Relaxed structures from a DFT study of La in place of Hf paired with a vacancy of O at the 180° domain wall on (100) in polar orthorhombic (Pca21) HfO2

They can include metastable forms and reference structures, such as a clean host or a free molecule. Learned potentials proposed many of the starting structures, and made any amorphous part.

The defect with the wall at one place (Hf63LaO127, charge +1), relaxed in r2SCAN+rVV10:
191
Lattice="5.0433 5.0175 0 -5.0433 5.0175 0 -0.0796 -0.0986 41.7542" pbc="T T T"
Hf 0.059 4.92 0.211
Hf 0.057 9.939 0.213
O -2.837 5.769 0.641
O 2.213 5.766 0.639
O -1.274 3.399 1.291
O -1.274 8.417 1.288
O 1.244 3.588 1.394
O 1.245 8.604 1.394
O -0.51 0.78 1.981
O -0.511 5.799 1.977
Hf -2.439 4.88 2.47
Hf 2.605 4.88 2.47
Hf 0.037 2.557 2.807
Hf 0.037 7.574 2.807
O -3.112 6.619 3.267
O 1.93 6.618 3.266
O -1.198 3.935 3.878
O 3.846 3.934 3.878
O -3.724 3.919 3.999
O 1.319 3.919 3.999
O -0.617 1.579 4.556
O -0.617 6.596 4.555
Hf -2.464 2.553 5.059
Hf -2.464 7.57 5.059
Hf 0.063 4.88 5.404
Hf 0.063 9.897 5.404
O -3.134 5.853 5.9
O 1.909 5.853 5.9
O -1.198 3.505 6.464
O -1.197 8.523 6.463
O 1.324 3.508 6.604
O 1.324 8.525 6.604
O -0.609 0.835 7.167
O -0.609 5.853 7.166
Hf -2.455 4.88 7.66
Hf 2.588 4.88 7.66
Hf 0.069 2.551 8.003
Hf 0.069 7.569 8.003
O -3.124 6.599 8.51
O 1.919 6.599 8.509
O -1.191 3.922 9.066
O 3.852 3.922 9.066
O -3.713 3.928 9.2
O 1.33 3.928 9.2
O -0.59 1.587 9.791
O -0.59 6.605 9.791
Hf -2.449 2.553 10.26
Hf -2.448 7.571 10.26
Hf 0.081 4.877 10.6
Hf 0.081 9.894 10.6
O -3.091 5.827 11.093
O 1.952 5.827 11.093
O -1.193 3.529 11.675
O -1.193 8.547 11.675
O 1.327 3.483 11.776
O 1.327 8.501 11.776
O -0.495 0.788 12.451
O -0.495 5.805 12.451
Hf -2.449 4.892 12.851
Hf 2.594 4.892 12.851
Hf 0.104 2.569 13.18
Hf 0.104 7.587 13.18
O -2.813 6.737 13.583
O 2.229 6.737 13.584
O -1.284 3.796 14.332
O 3.759 3.796 14.331
O -3.805 4.133 14.326
O 1.239 4.133 14.327
O 0.25 1.723 15.076
O 0.248 6.74 15.076
Hf 2.364 2.572 15.441
Hf 2.363 7.59 15.442
Hf -0.118 4.894 15.77
Hf 4.926 4.894 15.77
O -2.074 5.813 16.213
O 2.97 5.814 16.215
O 1.15 3.491 16.877
O 1.15 8.509 16.877
O -1.375 3.531 16.988
O -1.374 8.549 16.987
O 0.523 0.811 17.569
O 0.523 5.828 17.569
Hf -2.648 4.885 18.022
Hf 2.395 4.883 18.021
Hf -0.114 2.56 18.361
Hf -0.117 7.576 18.361
O -1.972 6.604 18.876
O 3.075 6.599 18.879
O -3.894 3.926 19.453
O 1.151 3.927 19.456
O -1.373 3.925 19.597
O 3.668 3.929 19.597
O 0.563 1.587 20.152
O 0.566 6.601 20.151
Hf -2.631 2.548 20.617
Hf 2.41 2.55 20.624
Hf -0.102 4.88 20.966
Hf -0.105 9.903 20.96
O -1.945 5.858 21.498
O 3.106 5.872 21.52
O 1.161 8.536 22.045
O 1.158 3.513 22.058
O -1.367 3.5 22.209
O -1.364 8.525 22.199
O 0.586 0.839 22.756
O 0.591 5.865 22.75
Hf -2.623 4.877 23.217
Hf 2.422 4.884 23.231
Hf -0.1 2.549 23.576
Hf -0.076 7.589 23.554
O -1.898 6.576 24.099
O 3.122 6.56 24.181
O -3.869 3.92 24.651
O 1.161 3.914 24.661
O -1.363 3.919 24.809
O 3.689 3.95 24.8
O 0.6 6.594 25.348
O 0.605 1.57 25.363
Hf 2.458 2.508 25.776
Hf -2.618 2.566 25.858
Hf -0.127 4.915 26.156
Hf -0.077 9.9 26.198
O -1.945 5.837 26.714
O 3.183 5.965 26.943
O 1.195 3.502 27.241
O 1.154 8.546 27.225
O -1.36 8.456 27.325
O -1.341 3.518 27.44
O 0.659 5.872 27.926
O 0.57 0.836 28.017
Hf 2.39 4.711 28.352
Hf -2.644 4.831 28.485
Hf 0.031 2.664 28.781
Hf -0.133 7.507 28.814
O -1.878 6.452 29.375
O -3.837 3.761 29.793
O 3.559 3.872 29.856
O 1.096 4.093 29.851
O -1.412 3.536 30.043
O 0.664 1.766 30.465
O 0.459 6.63 30.642
Hf 2.407 2.559 31.155
Hf 2.225 7.629 31.346
Hf -0.199 4.862 31.501
La 4.921 4.963 31.46
O -2.114 5.765 31.933
O 2.771 5.842 31.882
O 1.072 3.515 32.492
O -1.42 3.513 32.735
O 1.127 8.427 32.771
O -1.51 8.452 32.764
O 0.38 5.808 33.261
O 0.623 0.922 33.418
Hf 2.288 4.856 33.789
Hf -2.671 4.882 33.879
Hf -0.181 2.556 34.181
Hf -0.199 7.563 34.216
O 3.009 6.575 34.59
O -2 6.572 34.701
O 1.086 3.922 35.181
O -3.957 3.947 35.258
O -1.437 3.905 35.378
O 3.599 3.924 35.35
O 0.523 6.572 35.902
O 0.465 1.617 35.97
Hf -2.697 2.546 36.441
Hf 2.337 2.555 36.45
Hf -0.18 4.882 36.797
Hf 4.87 4.886 36.786
O 3.013 5.845 37.259
O -2.018 5.855 37.276
O 1.087 3.525 37.823
O 1.09 8.517 37.829
O -1.44 8.517 37.946
O -1.44 3.498 37.953
O 0.473 0.807 38.565
O 0.47 5.835 38.553
Hf -2.675 4.869 39.047
Hf 2.369 4.875 39.042
Hf -0.203 2.547 39.379
Hf -0.202 7.571 39.38
O -2.135 6.653 39.847
O 2.908 6.656 39.842
O -3.881 3.839 40.438
O 1.163 3.838 40.43
O -1.36 4.033 40.538
O 3.683 4.036 40.534
O 0.179 1.661 41.189
O 0.188 6.674 41.183
Hf -2.695 2.505 41.639
Hf 2.346 2.506 41.638

The defect with the wall at one place (Hf63LaO127, charge +1), relaxed in r2SCAN+rVV10:
191
Lattice="5.0433 5.0175 0 -5.0433 5.0175 0 -0.0796 -0.0986 41.7542" pbc="T T T"
Hf -4.948 4.933 0.141
Hf 0.095 4.933 0.142
O -2.79 5.78 0.607
O 2.254 5.781 0.607
O -1.25 3.401 1.257
O -1.25 8.419 1.254
O 1.272 3.598 1.361
O 1.271 8.614 1.359
O -0.475 0.782 1.945
O -0.475 5.799 1.945
Hf -2.409 4.886 2.405
Hf 2.635 4.886 2.404
Hf 0.06 2.565 2.743
Hf 0.059 7.582 2.741
O -3.092 6.62 3.241
O 1.949 6.616 3.246
O -1.179 3.936 3.849
O 3.864 3.934 3.843
O -3.706 3.926 3.972
O 1.338 3.927 3.979
O -0.605 1.583 4.525
O -0.602 6.601 4.527
Hf -2.451 2.553 4.998
Hf -2.448 7.571 5
Hf 0.073 4.883 5.349
Hf 0.071 9.9 5.346
O -3.136 5.867 5.885
O 1.902 5.876 5.902
O -1.195 3.517 6.444
O -1.192 8.534 6.428
O 1.331 3.513 6.595
O 1.332 8.519 6.583
O -0.62 0.855 7.134
O -0.625 5.859 7.141
Hf -2.458 4.89 7.603
Hf 2.594 4.882 7.612
Hf 0.049 2.572 7.958
Hf 0.061 7.566 7.953
O -3.178 6.581 8.517
O 1.874 6.543 8.574
O 3.851 3.909 9.017
O -1.203 3.944 9.073
O -3.696 3.921 9.151
O 1.328 3.956 9.221
O -0.672 1.59 9.722
O -0.603 6.606 9.773
Hf -2.486 2.565 10.221
Hf -2.473 7.562 10.219
Hf -4.943 4.917 10.5
Hf 0.035 4.868 10.601
O -3.098 5.863 11.13
O 1.772 6.042 11.437
O -1.221 8.583 11.599
O -1.233 3.487 11.68
O 1.294 8.566 11.742
O 1.321 3.507 11.791
O -0.492 0.818 12.237
O -0.737 5.818 12.36
Hf -2.507 4.835 12.881
Hf 2.748 4.895 12.871
Hf 0.003 7.535 13.034
Hf 0.03 2.613 13.163
O -3.444 6.411 13.92
O -1.201 8.718 14.117
O 1.444 8.51 14.242
O -1.141 3.917 14.35
O 3.477 6.407 14.273
O 1.388 3.987 14.365
O -0.44 6.568 14.877
Hf -2.34 7.579 15.537
Hf -2.45 2.608 15.687
La -4.918 5.04 15.667
Hf 0.101 4.896 15.867
O -2.751 5.814 16.347
O 1.926 5.852 16.348
O -1.121 3.486 16.918
O 1.355 3.447 16.994
O -1.184 8.444 16.959
O 1.388 8.565 17.133
O -0.696 0.959 17.593
O -0.457 5.809 17.664
Hf 2.609 4.867 18.143
Hf -2.366 4.902 18.192
Hf 0.109 2.559 18.528
Hf 0.118 7.578 18.506
O -3.107 6.592 18.971
O 1.958 6.586 19
O 3.896 3.954 19.533
O -1.14 3.923 19.552
O -3.666 3.916 19.71
O 1.375 3.928 19.677
O -0.591 6.596 20.238
O -0.552 1.583 20.253
Hf -2.412 2.548 20.776
Hf -2.411 7.582 20.773
Hf -4.925 4.885 21.115
Hf 0.116 4.895 21.12
O -3.08 5.861 21.593
O 1.954 5.854 21.603
O -1.148 3.518 22.153
O -1.151 8.531 22.15
O 1.37 3.513 22.291
O 1.371 8.531 22.302
O -0.556 0.835 22.875
O -0.552 5.856 22.872
Hf -2.41 4.883 23.379
Hf 2.633 4.881 23.383
Hf 0.117 2.557 23.719
Hf 0.12 7.576 23.724
O -3.055 6.628 24.184
O 1.988 6.626 24.188
O -1.16 3.907 24.767
O 3.884 3.906 24.768
O -3.683 3.951 24.88
O 1.359 3.95 24.877
O -0.464 1.626 25.54
O -0.465 6.642 25.54
Hf -2.42 2.546 25.978
Hf -2.421 7.562 25.977
Hf -4.905 4.867 26.306
Hf 0.139 4.866 26.306
O -2.791 5.719 26.686
O 2.253 5.719 26.685
O 1.261 3.305 27.431
O -1.26 3.644 27.43
O 1.261 8.323 27.432
O -1.261 8.66 27.429
O 0.268 0.703 28.176
O 0.269 5.721 28.175
Hf -2.657 4.868 28.573
Hf 2.387 4.868 28.573
Hf -0.101 2.546 28.902
Hf -0.101 7.564 28.902
O -2.057 6.647 29.318
O 2.987 6.647 29.318
O -3.882 3.954 29.986
O 1.162 3.954 29.986
O -1.362 3.908 30.092
O 3.681 3.908 30.092
O 0.534 1.61 30.674
O 0.534 6.627 30.674
Hf -2.641 2.561 31.157
Hf 2.403 2.561 31.157
Hf -0.113 4.885 31.499
Hf -0.113 9.902 31.499
O -1.972 5.852 31.982
O 3.071 5.852 31.982
O 1.148 3.511 32.567
O 1.148 8.528 32.567
O -1.375 3.516 32.705
O -1.375 8.534 32.705
O 0.557 0.84 33.263
O 0.557 5.857 33.263
Hf -2.639 4.886 33.76
Hf 2.404 4.886 33.76
Hf -0.117 2.557 34.104
Hf -0.117 7.575 34.104
O -1.963 6.601 34.612
O 3.08 6.601 34.612
O -3.899 3.929 35.168
O 1.144 3.929 35.168
O -1.378 3.932 35.312
O 3.665 3.932 35.312
O 0.556 1.584 35.878
O 0.556 6.601 35.878
Hf -2.643 2.558 36.363
Hf 2.4 2.558 36.363
Hf -0.119 4.885 36.71
Hf 4.925 4.885 36.71
O -1.965 5.861 37.228
O 3.078 5.861 37.228
O 1.139 3.52 37.779
O 1.139 8.537 37.779
O -1.389 3.503 37.903
O -1.389 8.52 37.903
O 0.525 0.82 38.516
O 0.525 5.837 38.516
Hf -2.628 4.881 38.965
Hf 2.415 4.881 38.966
Hf -0.153 2.558 39.305
Hf -0.153 7.575 39.305
O -2.082 6.655 39.81
O 2.961 6.655 39.81
O -3.842 3.853 40.39
O 1.201 3.853 40.391
O -1.324 4.037 40.498
O 3.72 4.037 40.497
O 0.24 1.671 41.145
O 0.24 6.688 41.145
Hf -2.661 2.517 41.566
Hf 2.381 2.516 41.566

The defect with the wall at one place (Hf63LaO127, charge +1), relaxed in r2SCAN+rVV10:
191
Lattice="5.0433 5.0175 0 -5.0433 5.0175 0 -0.0796 -0.0986 41.7542" pbc="T T T"
Hf 0.09 4.924 0.15
Hf 0.09 9.941 0.15
O -2.793 5.771 0.609
O 2.25 5.771 0.61
O -1.25 3.392 1.258
O -1.25 8.41 1.258
O 1.271 3.588 1.362
O 1.271 8.606 1.362
O -0.476 0.773 1.948
O -0.476 5.79 1.948
Hf -2.408 4.876 2.411
Hf 2.636 4.876 2.412
Hf 0.063 2.554 2.749
Hf 0.063 7.572 2.749
O -3.087 6.61 3.243
O 1.955 6.609 3.244
O -1.174 3.926 3.847
O 3.87 3.926 3.847
O -3.7 3.915 3.974
O 1.344 3.915 3.975
O -0.594 1.573 4.528
O -0.595 6.592 4.529
Hf -2.44 2.544 5.005
Hf -2.44 7.561 5.005
Hf 0.082 4.872 5.351
Hf 0.082 9.89 5.352
O -3.12 5.853 5.883
O 1.922 5.856 5.888
O -1.18 3.503 6.436
O -1.18 8.52 6.436
O 1.343 3.502 6.588
O 1.344 8.516 6.588
O -0.601 0.833 7.141
O -0.6 5.848 7.14
Hf -2.438 4.877 7.612
Hf 2.605 4.875 7.612
Hf 0.08 2.547 7.955
Hf 0.078 7.561 7.955
O -3.125 6.584 8.498
O 1.911 6.568 8.519
O -1.179 3.909 9.041
O 3.862 3.907 9.042
O -3.703 3.918 9.191
O 1.347 3.926 9.203
O -0.605 1.558 9.753
O -0.603 6.585 9.758
Hf -2.438 2.544 10.215
Hf -2.442 7.554 10.219
Hf 0.084 4.876 10.572
Hf 0.076 9.879 10.556
O -3.133 5.84 11.097
O 1.906 5.893 11.187
O -1.173 3.51 11.639
O -1.176 8.519 11.65
O 1.343 3.493 11.792
O 1.356 8.49 11.794
O -0.616 0.831 12.381
O -0.577 5.827 12.401
Hf -2.446 4.871 12.809
Hf 2.601 4.858 12.844
Hf 0.092 2.525 13.152
Hf 0.094 7.582 13.182
O -3.129 6.6 13.653
O 1.914 6.435 14.041
O -1.218 3.829 14.235
O 3.878 3.907 14.219
O -3.671 3.903 14.329
O 1.335 3.922 14.378
O -0.575 6.648 14.97
O -0.51 1.612 15.101
Hf -2.429 7.528 15.397
Hf -2.346 2.587 15.547
Hf 0.034 4.884 15.623
Hf -4.824 4.859 15.758
O -2.796 5.699 16.095
O 1.278 8.342 16.838
O -1.256 8.725 16.797
O 1.307 3.32 16.872
O -1.188 3.87 16.891
O 0.704 5.843 17.258
O 3.154 6.554 17.588
O 0.46 0.629 17.693
Hf 2.386 4.734 18.008
Hf -2.664 4.843 18.059
Hf -0.088 2.514 18.231
Hf -0.036 7.52 18.33
O -1.781 6.464 18.711
O -3.813 3.781 19.379
O 3.604 3.79 19.408
O 1.104 4.109 19.415
O -1.379 3.59 19.572
O 0.723 1.772 19.927
O 0.538 6.599 20.079
Hf 2.412 2.588 20.669
Hf 2.272 7.639 20.841
Hf -0.162 4.85 20.981
La 4.941 4.992 20.969
O -2.075 5.787 21.393
O 2.796 5.841 21.398
O 1.099 3.511 22.016
O -1.388 3.524 22.247
O 1.157 8.438 22.259
O -1.483 8.473 22.292
O 0.415 5.825 22.756
O 0.67 0.94 22.92
Hf 2.312 4.874 23.298
Hf -2.637 4.892 23.372
Hf -0.145 2.568 23.694
Hf -0.166 7.571 23.71
O 3.052 6.581 24.108
O -1.962 6.573 24.212
O 1.116 3.935 24.696
O -3.922 3.958 24.755
O -1.407 3.912 24.896
O 3.63 3.924 24.878
O 0.565 6.579 25.402
O 0.507 1.621 25.472
Hf -2.666 2.554 25.95
Hf 2.373 2.562 25.962
Hf -0.15 4.894 26.303
Hf 4.898 4.896 26.29
O -1.976 5.873 26.797
O 3.054 5.864 26.78
O 1.116 3.53 27.333
O 1.119 8.524 27.336
O -1.405 3.521 27.497
O -1.406 8.54 27.495
O 0.543 0.843 28.043
O 0.54 5.872 28.03
Hf -2.666 4.884 28.566
Hf 2.379 4.89 28.561
Hf -0.144 2.553 28.9
Hf -0.144 7.576 28.902
O -1.979 6.595 29.404
O 3.064 6.598 29.4
O 1.117 3.926 29.944
O -3.927 3.926 29.951
O -1.404 3.924 30.107
O 3.638 3.927 30.105
O 0.542 1.577 30.649
O 0.545 6.592 30.644
Hf -2.663 2.554 31.169
Hf 2.38 2.554 31.167
Hf -0.142 4.887 31.507
Hf 4.902 4.887 31.509
O -1.978 5.863 32.014
O 3.065 5.863 32.014
O 1.118 3.515 32.558
O 1.119 8.532 32.559
O -1.402 3.513 32.715
O -1.402 8.531 32.714
O 0.544 0.845 33.261
O 0.544 5.863 33.26
Hf -2.661 4.884 33.773
Hf 2.382 4.884 33.773
Hf -0.141 2.553 34.113
Hf -0.141 7.571 34.114
O -1.978 6.594 34.624
O 3.065 6.594 34.624
O -3.922 3.921 35.17
O 1.121 3.921 35.169
O -1.4 3.927 35.321
O 3.643 3.928 35.321
O 0.54 1.576 35.88
O 0.541 6.593 35.879
Hf -2.661 2.552 36.376
Hf 2.382 2.552 36.376
Hf -0.136 4.88 36.721
Hf 4.907 4.88 36.72
O -1.98 5.855 37.234
O 3.063 5.855 37.234
O 1.123 3.515 37.783
O 1.123 8.532 37.783
O -1.404 3.497 37.909
O -1.404 8.515 37.909
O 0.513 0.815 38.519
O 0.513 5.832 38.519
Hf -2.64 4.874 38.976
Hf 2.404 4.874 38.976
Hf -0.164 2.551 39.315
Hf -0.164 7.569 39.315
O -2.091 6.648 39.813
O 2.952 6.648 39.813
O -3.849 3.844 40.394
O 1.194 3.844 40.394
O -1.331 4.03 40.502
O 3.712 4.03 40.502
O 0.232 1.661 41.148
O 0.232 6.679 41.148
Hf -2.666 2.508 41.575
Hf 2.377 2.508 41.575

The defect with the wall at one place (Hf63LaO127, charge +1), relaxed in r2SCAN+rVV10:
191
Lattice="5.0433 5.0175 0 -5.0433 5.0175 0 -0.0796 -0.0986 41.7542" pbc="T T T"
Hf 0.078 4.927 0.162
Hf 0.078 9.945 0.162
O -2.81 5.774 0.61
O 2.234 5.774 0.61
O -1.266 3.403 1.261
O -1.266 8.421 1.261
O 1.255 3.594 1.366
O 1.255 8.611 1.365
O -0.496 0.783 1.95
O -0.496 5.801 1.95
Hf -2.431 4.89 2.422
Hf 2.612 4.89 2.422
Hf 0.038 2.566 2.759
Hf 0.038 7.584 2.759
O -3.113 6.625 3.242
O 1.93 6.625 3.242
O 3.841 3.942 3.85
O -1.203 3.942 3.85
O -3.731 3.931 3.977
O 1.313 3.93 3.978
O -0.629 1.591 4.528
O -0.629 6.609 4.528
Hf -2.475 2.563 5.014
Hf 2.568 2.563 5.014
Hf 0.045 4.89 5.361
Hf 0.045 9.908 5.36
O -3.162 5.876 5.883
O 1.882 5.876 5.883
O -1.224 3.526 6.439
O -1.224 8.544 6.438
O 1.3 3.526 6.592
O 1.3 8.542 6.59
O -0.646 0.856 7.138
O -0.646 5.872 7.138
Hf -2.487 4.904 7.622
Hf 2.556 4.905 7.622
Hf 0.027 2.572 7.963
Hf 0.027 7.59 7.962
O -3.18 6.607 8.502
O 1.862 6.606 8.504
O -1.237 3.94 9.046
O 3.807 3.939 9.041
O -3.759 3.948 9.2
O 1.285 3.945 9.205
O -0.666 1.598 9.749
O -0.666 6.615 9.748
Hf -2.504 2.572 10.229
Hf 2.542 2.57 10.226
Hf 0.013 4.904 10.569
Hf 0.013 9.921 10.566
O -3.203 5.892 11.117
O 1.843 5.892 11.121
O -1.252 8.565 11.644
O -1.251 3.544 11.656
O 1.27 3.535 11.822
O 1.271 8.545 11.807
O -0.68 0.878 12.367
O -0.685 5.888 12.358
Hf -2.521 4.918 12.831
Hf 2.528 4.912 12.836
Hf 0.003 2.588 13.18
Hf -0.003 7.598 13.171
O -3.216 6.619 13.735
O 1.823 6.6 13.752
O 3.785 3.939 14.234
O -1.266 3.945 14.269
O -3.791 3.978 14.392
O 1.261 3.969 14.448
O -0.714 1.604 15
O -0.687 6.611 14.985
Hf -2.528 2.581 15.428
Hf 2.524 2.583 15.45
Hf -0.019 4.894 15.817
Hf 0 9.945 15.761
O -3.286 5.96 16.377
O 1.766 5.959 16.482
O -1.251 8.622 16.806
O -1.265 3.523 16.88
O 1.279 8.587 16.897
O 1.278 3.529 17.042
O -0.761 5.891 17.605
O -0.723 0.812 17.838
Hf 2.503 4.824 18.118
Hf -2.57 4.927 18.078
Hf 0.16 7.555 18.194
Hf -0.005 2.636 18.446
O 1.645 6.43 19.134
O -3.342 6.467 19.145
O -3.724 3.791 19.43
O -1.293 8.35 19.424
O -1.282 4.085 19.457
O 1.28 3.961 19.63
O -0.482 2.109 20.373
Hf -2.49 2.544 20.729
Hf 2.448 2.539 20.807
La 4.99 4.956 20.874
Hf -0.065 4.657 21.135
O -1.859 5.814 21.417
O 2.663 5.699 21.458
O 1.189 3.38 22.191
O 1.29 8.314 22.162
O -1.297 3.532 22.316
O -1.356 8.489 22.288
O 0.742 0.864 22.845
O 0.464 5.771 22.772
Hf 2.411 4.845 23.348
Hf -2.581 4.848 23.382
Hf -0.062 7.541 23.671
Hf -0.05 2.486 23.755
O 3.153 6.541 24.135
O -1.899 6.548 24.191
O -3.846 3.911 24.737
O 1.186 3.9 24.746
O -1.334 3.863 24.917
O 3.721 3.877 24.881
O 0.64 6.543 25.39
O 0.619 1.543 25.463
Hf -2.599 2.518 25.969
Hf 2.465 2.528 25.971
Hf -0.075 4.859 26.311
Hf -0.075 9.861 26.309
O -1.903 5.837 26.803
O 3.132 5.826 26.785
O 1.185 3.482 27.344
O 1.184 8.49 27.339
O -1.341 3.489 27.509
O -1.337 8.505 27.502
O 0.604 0.809 28.047
O 0.613 5.844 28.031
Hf -2.603 4.855 28.578
Hf 2.441 4.855 28.576
Hf -0.084 2.519 28.912
Hf -0.084 7.538 28.92
O -1.921 6.566 29.411
O 3.119 6.567 29.407
O -3.873 3.898 29.953
O 1.17 3.901 29.951
O -1.351 3.894 30.114
O 3.692 3.895 30.111
O 0.596 1.548 30.654
O 0.597 6.563 30.651
Hf -2.615 2.532 31.182
Hf 2.426 2.533 31.182
Hf -0.099 4.862 31.521
Hf -0.098 9.882 31.521
O -1.936 5.84 32.021
O 3.108 5.839 32.02
O 1.157 3.492 32.564
O 1.157 8.51 32.563
O -1.365 3.494 32.721
O -1.365 8.512 32.72
O 0.578 0.828 33.267
O 0.579 5.846 33.266
Hf -2.628 4.866 33.786
Hf 2.415 4.866 33.786
Hf -0.112 2.533 34.127
Hf -0.112 7.551 34.127
O -1.954 6.58 34.63
O 3.09 6.58 34.63
O -3.9 3.91 35.174
O 1.144 3.91 35.174
O -1.377 3.913 35.326
O 3.667 3.913 35.325
O 0.561 1.563 35.886
O 0.561 6.58 35.886
Hf -2.645 2.545 36.388
Hf 2.399 2.545 36.388
Hf -0.123 4.872 36.733
Hf -0.123 9.889 36.733
O -1.969 5.847 37.239
O 3.075 5.847 37.239
O 1.132 3.508 37.788
O 1.132 8.525 37.788
O -1.396 3.493 37.914
O -1.396 8.51 37.914
O 0.516 0.811 38.525
O 0.516 5.828 38.525
Hf -2.637 4.871 38.989
Hf 2.406 4.871 38.989
Hf -0.165 2.547 39.326
Hf -0.165 7.565 39.326
O -2.098 6.65 39.817
O 2.945 6.65 39.817
O -3.855 3.846 40.399
O 1.188 3.846 40.399
O -1.335 4.031 40.505
O 3.708 4.031 40.504
O 0.219 1.666 41.155
O 0.219 6.683 41.155
Hf -2.676 2.512 41.586
Hf 2.367 2.512 41.586

The defect with the wall at one place (Hf63LaO127, charge +1), relaxed in r2SCAN+rVV10:
191
Lattice="5.0433 5.0175 0 -5.0433 5.0175 0 -0.0796 -0.0986 41.7542" pbc="T T T"
Hf -4.95 4.926 0.162
Hf 0.094 4.926 0.162
O -2.795 5.771 0.615
O 2.248 5.771 0.615
O -1.25 3.395 1.263
O -1.25 8.412 1.263
O 1.271 3.589 1.369
O 1.27 8.606 1.368
O -0.48 0.775 1.953
O -0.48 5.793 1.953
Hf -2.412 4.878 2.423
Hf 2.631 4.878 2.423
Hf 0.058 2.556 2.761
Hf 0.058 7.574 2.76
O -3.095 6.611 3.247
O 1.949 6.611 3.247
O -1.182 3.928 3.854
O 3.862 3.927 3.853
O -3.708 3.916 3.981
O 1.335 3.916 3.982
O -0.605 1.575 4.533
O -0.605 6.593 4.533
Hf -2.452 2.545 5.017
Hf -2.452 7.562 5.017
Hf 0.069 4.873 5.364
Hf 0.07 9.891 5.363
O -3.134 5.855 5.889
O 1.909 5.856 5.89
O -1.196 3.504 6.444
O -1.196 8.522 6.442
O 1.327 3.504 6.596
O 1.327 8.52 6.594
O -0.618 0.832 7.144
O -0.618 5.849 7.145
Hf -2.458 4.878 7.625
Hf 2.586 4.878 7.625
Hf 0.058 2.546 7.968
Hf 0.058 7.564 7.966
O -3.149 6.58 8.508
O 1.892 6.577 8.512
O 3.838 3.91 9.047
O -1.205 3.911 9.054
O -3.726 3.919 9.202
O 1.319 3.918 9.21
O -0.631 1.567 9.755
O -0.629 6.583 9.756
Hf -2.47 2.539 10.231
Hf -2.467 7.556 10.231
Hf 0.05 4.871 10.574
Hf 0.049 9.889 10.572
O -3.16 5.853 11.122
O 1.878 5.861 11.137
O -1.214 3.507 11.669
O -1.211 8.526 11.65
O 1.309 3.495 11.822
O 1.312 8.502 11.806
O -0.639 0.841 12.37
O -0.643 5.844 12.372
Hf -2.479 4.878 12.832
Hf 2.57 4.867 12.838
Hf 0.036 2.557 13.19
Hf 0.046 7.548 13.178
O -3.187 6.579 13.739
O 1.865 6.537 13.79
O 3.829 3.885 14.238
O -1.22 3.921 14.301
O -3.714 3.914 14.363
O 1.301 3.958 14.448
O -0.677 1.572 14.982
O -0.602 6.591 15.019
Hf -2.497 2.548 15.435
Hf 2.555 2.547 15.445
Hf -4.967 4.88 15.724
Hf 0.016 4.854 15.848
O -3.098 5.848 16.331
O 1.781 5.976 16.647
O -1.238 8.562 16.823
O -1.264 3.504 16.909
O 1.304 8.51 16.91
O 1.284 3.446 16.995
O -0.367 0.685 17.537
O -0.756 5.823 17.687
Hf 2.707 4.826 18.095
Hf -2.578 4.894 18.077
Hf 0.116 7.518 18.265
Hf -0.034 2.587 18.377
O 3.313 6.463 19.242
O -3.511 6.459 19.279
O -3.695 3.796 19.389
O -1.295 8.458 19.407
O 1.304 4.011 19.537
O -1.218 3.858 19.601
O 0.618 6.552 20.014
Hf -2.615 2.592 20.77
Hf 2.486 2.623 20.82
La -0.064 0.033 20.866
Hf -0.018 4.913 21.034
O -1.926 5.837 21.411
O 2.864 5.858 21.634
O 1.15 3.474 22.071
O -1.317 3.516 22.235
O 1.2 8.458 22.186
O -1.37 8.537 22.28
O 0.734 0.973 22.787
O 0.491 5.823 22.825
Hf -2.584 4.877 23.337
Hf 2.411 4.904 23.382
Hf -0.089 2.567 23.719
Hf -0.08 7.589 23.691
O -1.922 6.593 24.171
O 3.142 6.59 24.193
O 1.16 3.928 24.729
O -3.863 3.969 24.732
O -1.354 3.931 24.887
O 3.695 3.921 24.887
O 0.59 1.587 25.438
O 0.622 6.598 25.411
Hf -2.609 2.571 25.971
Hf 2.433 2.553 25.959
Hf -0.092 4.904 26.305
Hf -0.093 9.913 26.305
O -1.924 5.871 26.795
O 3.114 5.873 26.796
O 1.166 3.524 27.334
O 1.165 8.536 27.342
O -1.355 3.529 27.499
O -1.357 8.542 27.498
O 0.595 0.855 28.039
O 0.591 5.877 28.033
Hf -2.618 4.89 28.576
Hf 2.425 4.889 28.569
Hf -0.099 2.557 28.909
Hf -0.101 7.577 28.912
O -1.936 6.6 29.407
O 3.108 6.6 29.406
O 1.157 3.931 29.949
O -3.886 3.932 29.952
O -1.364 3.928 30.11
O 3.679 3.928 30.11
O 0.584 6.595 30.649
O 0.583 1.579 30.65
Hf -2.625 2.558 31.178
Hf 2.417 2.559 31.178
Hf -0.107 4.892 31.517
Hf -0.107 9.91 31.518
O -1.944 5.866 32.018
O 3.099 5.866 32.019
O 1.15 3.518 32.562
O 1.15 8.534 32.562
O -1.371 3.518 32.719
O -1.371 8.536 32.719
O 0.575 0.85 33.265
O 0.574 5.868 33.265
Hf -2.632 4.886 33.783
Hf 2.411 4.886 33.783
Hf -0.115 2.555 34.124
Hf -0.115 7.573 34.124
O -1.954 6.598 34.629
O 3.09 6.598 34.629
O -3.899 3.926 35.174
O 1.144 3.926 35.174
O -1.377 3.93 35.326
O 3.666 3.93 35.326
O 0.562 1.578 35.885
O 0.562 6.596 35.884
Hf -2.642 2.556 36.386
Hf 2.402 2.556 36.386
Hf -0.118 4.885 36.731
Hf 4.925 4.884 36.731
O -1.964 5.858 37.24
O 3.079 5.858 37.24
O 1.138 3.517 37.788
O 1.138 8.534 37.788
O -1.389 3.501 37.914
O -1.389 8.519 37.914
O 0.526 0.818 38.525
O 0.526 5.836 38.525
Hf -2.628 4.876 38.987
Hf 2.415 4.876 38.987
Hf -0.155 2.554 39.326
Hf -0.155 7.571 39.326
O -2.085 6.652 39.819
O 2.959 6.652 39.819
O -3.842 3.846 40.4
O 1.201 3.846 40.4
O -1.323 4.033 40.507
O 3.72 4.033 40.507
O 0.235 1.664 41.155
O 0.235 6.681 41.154
Hf -2.664 2.509 41.586
Hf 2.38 2.509 41.586
